Relaxed structures from a DFT study of Fe on Ir's site in Ir (Fm-3m)

They can include metastable forms and reference structures, such as a clean host or a free molecule. Learned potentials proposed many of the starting structures, and made any amorphous part.

A periodic cell (FeIr215, net moment 3.5 μB), relaxed in r2SCAN:
216
Lattice="0 11.5368 11.5368 11.5368 0 11.5368 11.5368 11.5368 0" pbc="T T T"
Fe 0 0 0
Ir 1.912 1.912 0
Ir 3.852 3.852 0
Ir 5.768 5.768 0
Ir 7.685 7.685 0
Ir 9.625 9.625 0
Ir 1.912 0 1.912
Ir 0 1.912 1.912
Ir 3.842 1.923 1.923
Ir 1.923 3.842 1.923
Ir 5.769 3.846 1.924
Ir 3.846 5.769 1.924
Ir 7.691 5.767 1.924
Ir 5.767 7.691 1.924
Ir 9.614 7.695 1.923
Ir 7.695 9.614 1.923
Ir 11.537 9.625 1.912
Ir 9.625 11.537 1.912
Ir 1.923 1.923 3.842
Ir 5.769 1.924 3.846
Ir 3.843 3.843 3.843
Ir 7.691 3.846 3.846
Ir 1.924 5.769 3.846
Ir 5.768 5.768 3.846
Ir 9.613 5.767 3.846
Ir 3.846 7.691 3.846
Ir 7.693 7.693 3.843
Ir 5.767 9.613 3.846
Ir 9.614 9.614 3.842
Ir 11.537 11.537 3.835
Ir 3.852 0 3.852
Ir 0 3.852 3.852
Ir 11.537 7.685 3.852
Ir 7.685 11.537 3.852
Ir 5.768 0 5.768
Ir 3.846 1.924 5.769
Ir 7.691 1.924 5.767
Ir 1.924 3.846 5.769
Ir 5.768 3.846 5.768
Ir 9.613 3.846 5.767
Ir 0 5.768 5.768
Ir 3.846 5.768 5.768
Ir 7.691 5.768 5.768
Ir 11.537 5.768 5.768
Ir 1.924 7.691 5.767
Ir 5.768 7.691 5.768
Ir 9.613 7.691 5.769
Ir 13.461 7.691 5.769
Ir 3.846 9.613 5.767
Ir 7.691 9.613 5.769
Ir 11.537 9.615 5.765
Ir 15.382 9.613 5.769
Ir 5.768 11.537 5.768
Ir 9.615 11.537 5.765
Ir 13.459 11.537 5.765
Ir 7.691 13.461 5.769
Ir 11.537 13.459 5.765
Ir 9.613 15.382 5.769
Ir 7.685 0 7.685
Ir 5.767 1.924 7.691
Ir 9.614 1.923 7.695
Ir 3.846 3.846 7.691
Ir 7.693 3.843 7.693
Ir 11.537 3.852 7.685
Ir 1.924 5.767 7.691
Ir 5.768 5.768 7.691
Ir 9.613 5.769 7.691
Ir 13.461 5.769 7.691
Ir 0 7.685 7.685
Ir 3.843 7.693 7.693
Ir 7.691 7.691 7.691
Ir 11.537 7.692 7.692
Ir 15.383 7.691 7.691
Ir 1.923 9.614 7.695
Ir 5.769 9.613 7.691
Ir 9.614 9.614 7.691
Ir 13.459 9.614 7.691
Ir 17.304 9.613 7.691
Ir 3.852 11.537 7.685
Ir 7.692 11.537 7.692
Ir 11.537 11.537 7.691
Ir 15.382 11.537 7.692
Ir 5.769 13.461 7.691
Ir 9.614 13.459 7.691
Ir 13.459 13.459 7.691
Ir 7.691 15.383 7.691
Ir 11.537 15.382 7.692
Ir 9.613 17.304 7.691
Ir 9.625 0 9.625
Ir 7.695 1.923 9.614
Ir 11.537 1.912 9.625
Ir 5.767 3.846 9.613
Ir 9.614 3.842 9.614
Ir 3.846 5.767 9.613
Ir 7.691 5.769 9.613
Ir 11.537 5.765 9.615
Ir 15.382 5.769 9.613
Ir 1.923 7.695 9.614
Ir 5.769 7.691 9.613
Ir 9.614 7.691 9.614
Ir 13.459 7.691 9.614
Ir 17.304 7.691 9.613
Ir 0 9.625 9.625
Ir 3.842 9.614 9.614
Ir 7.691 9.614 9.614
Ir 11.537 9.614 9.614
Ir 15.383 9.614 9.614
Ir 1.912 11.537 9.625
Ir 5.765 11.537 9.615
Ir 9.614 11.537 9.614
Ir 13.46 11.537 9.614
Ir 17.308 11.537 9.615
Ir 7.691 13.459 9.614
Ir 11.537 13.46 9.614
Ir 15.383 13.459 9.614
Ir 5.769 15.382 9.613
Ir 9.614 15.383 9.614
Ir 13.459 15.383 9.614
Ir 7.691 17.304 9.613
Ir 11.537 17.308 9.615
Ir 9.625 1.912 11.537
Ir 11.537 3.835 11.537
Ir 7.685 3.852 11.537
Ir 5.768 5.768 11.537
Ir 9.615 5.765 11.537
Ir 13.459 5.765 11.537
Ir 3.852 7.685 11.537
Ir 7.692 7.692 11.537
Ir 11.537 7.691 11.537
Ir 15.382 7.692 11.537
Ir 1.912 9.625 11.537
Ir 5.765 9.615 11.537
Ir 9.614 9.614 11.537
Ir 13.46 9.614 11.537
Ir 17.308 9.615 11.537
Ir 3.835 11.537 11.537
Ir 7.691 11.537 11.537
Ir 11.537 11.537 11.537
Ir 15.383 11.537 11.537
Ir 19.239 11.537 11.537
Ir 5.765 13.459 11.537
Ir 9.614 13.46 11.537
Ir 13.46 13.46 11.537
Ir 17.308 13.459 11.537
Ir 7.692 15.382 11.537
Ir 11.537 15.383 11.537
Ir 15.382 15.382 11.537
Ir 9.615 17.308 11.537
Ir 13.459 17.308 11.537
Ir 11.537 19.239 11.537
Ir 7.691 5.769 13.461
Ir 11.537 5.765 13.459
Ir 5.769 7.691 13.461
Ir 9.614 7.691 13.459
Ir 13.459 7.691 13.459
Ir 7.691 9.614 13.459
Ir 11.537 9.614 13.46
Ir 15.383 9.614 13.459
Ir 5.765 11.537 13.459
Ir 9.614 11.537 13.46
Ir 13.46 11.537 13.46
Ir 17.308 11.537 13.459
Ir 7.691 13.459 13.459
Ir 11.537 13.46 13.46
Ir 15.383 13.459 13.459
Ir 19.232 13.46 13.46
Ir 9.614 15.383 13.459
Ir 13.459 15.383 13.459
Ir 17.304 15.382 13.461
Ir 21.151 15.379 13.46
Ir 11.537 17.308 13.459
Ir 15.382 17.304 13.461
Ir 13.46 19.232 13.46
Ir 15.379 21.151 13.46
Ir 9.613 5.769 15.382
Ir 7.691 7.691 15.383
Ir 11.537 7.692 15.382
Ir 5.769 9.613 15.382
Ir 9.614 9.614 15.383
Ir 13.459 9.614 15.383
Ir 7.692 11.537 15.382
Ir 11.537 11.537 15.383
Ir 15.382 11.537 15.382
Ir 9.614 13.459 15.383
Ir 13.459 13.459 15.383
Ir 17.304 13.461 15.382
Ir 21.151 13.46 15.379
Ir 11.537 15.382 15.382
Ir 15.383 15.383 15.383
Ir 19.23 15.38 15.38
Ir 13.461 17.304 15.382
Ir 17.305 17.305 15.383
Ir 15.38 19.23 15.38
Ir 13.46 21.151 15.379
Ir 9.613 7.691 17.304
Ir 7.691 9.613 17.304
Ir 11.537 9.615 17.308
Ir 9.615 11.537 17.308
Ir 13.459 11.537 17.308
Ir 11.537 13.459 17.308
Ir 15.382 13.461 17.304
Ir 13.461 15.382 17.304
Ir 17.305 15.383 17.305
Ir 15.383 17.305 17.305
Ir 19.227 17.305 17.305
Ir 17.305 19.227 17.305
Ir 11.537 11.537 19.239
Ir 13.46 13.46 19.232
Ir 15.38 15.38 19.23
Ir 17.305 17.305 19.227
Ir 19.23 19.23 19.23
Ir 21.151 21.151 19.232
Ir 15.379 13.46 21.151
Ir 13.46 15.379 21.151
Ir 21.151 19.232 21.151
Ir 19.232 21.151 21.151
